Relaxed point defects in CaZrTeO6 (P312)

Each is one defect in a periodic cell, named by the atoms that it adds and removes. Nearby atoms may have rearranged, and its site needn't be the most stable one. Unless it was free, the lattice is the bulk crystal's, which may come from another functional.

One O vacancy (Ca8O47Te8Zr8), relaxed in r2SCAN:
71
Lattice="10.7429 0 0 -16.1143 -9.3036 0 2.6857 -4.6518 -9.8728" pbc="T T T"
Ca -0.012 -9.289 -9.869
Ca 8.112 -4.668 -9.862
Ca 5.378 -9.27 -9.829
O -9.003 -12.275 -8.593
O -0.933 -11.013 -8.553
O -3.752 -12.314 -8.483
O -6.234 -11.044 -8.496
O -3.394 -9.17 -8.47
O 2.019 -9.145 -8.516
O -1.061 -7.599 -8.513
O 1.819 -6.365 -8.48
O 10.067 -4.534 -8.484
O 4.361 -7.534 -8.441
O 7.14 -6.405 -8.396
Te -10.745 -12.498 -7.55
Zr -8.077 -10.857 -7.466
Te -5.363 -12.376 -7.414
Zr -2.622 -10.884 -7.391
Te -2.633 -7.772 -7.428
Te 2.733 -7.715 -7.433
Zr 0.028 -6.182 -7.371
Zr 5.5 -6.285 -7.07
O -9.891 -11.15 -6.45
O -7.303 -9.155 -6.368
O -1.9 -9.188 -6.359
O 1.119 -7.65 -6.359
O -6.971 -12.27 -6.348
O -4.475 -11.054 -6.344
O -1.775 -6.437 -6.322
O 3.564 -6.32 -6.338
O 0.696 -4.517 -6.313
O 3.736 -2.989 -6.322
O -4.227 -7.759 -6.237
O 6.173 -4.63 -6.215
Ca -10.744 -9.345 -4.97
Ca -5.387 -9.4 -4.921
Ca -2.634 -4.633 -4.929
Ca 2.66 -4.58 -4.93
O -8.783 -9.195 -3.588
O -6.464 -7.653 -3.569
O 1.764 -6.402 -3.559
O 6.941 -3.002 -3.568
O -3.405 -9.214 -3.519
O -1.093 -7.682 -3.508
O -3.595 -6.433 -3.534
O -0.711 -4.547 -3.52
O 4.616 -4.544 -3.525
O 1.587 -2.985 -3.502
O 4.454 -1.758 -3.522
O 9.836 -1.79 -3.543
Te -2.709 -7.765 -2.454
Te -8.08 -7.744 -2.518
Zr -5.386 -6.205 -2.462
Te 5.348 -3.107 -2.473
Zr 8.023 -1.564 -2.518
Zr -0.023 -6.214 -2.438
Te -0.016 -3.108 -2.44
Zr 2.671 -1.55 -2.415
O -7.395 -9.2 -1.442
O -9.667 -7.671 -1.422
O -4.327 -7.681 -1.387
O -7.185 -6.437 -1.41
O -1.834 -6.406 -1.399
O -4.664 -4.541 -1.409
O 0.698 -4.542 -1.367
O -1.632 -2.984 -1.396
O 3.765 -3 -1.37
O 6.253 -1.773 -1.411
O 0.847 -1.748 -1.373
O -12.765 -9.189 -1.324
Ca -5.581 -9.302 -0.099
